Relaxed crystal structures

TiAg (P4/nmm), relaxed in r2SCAN:
{"group": "P4/nmm", "origin": 2, "cell": {"a": 3.251, "c": 6.39}, "sites": [["Ti", "2c", 0.25, 0.25, 0.1271], ["Ag", "2c", 0.25, 0.25, 0.6283]]}
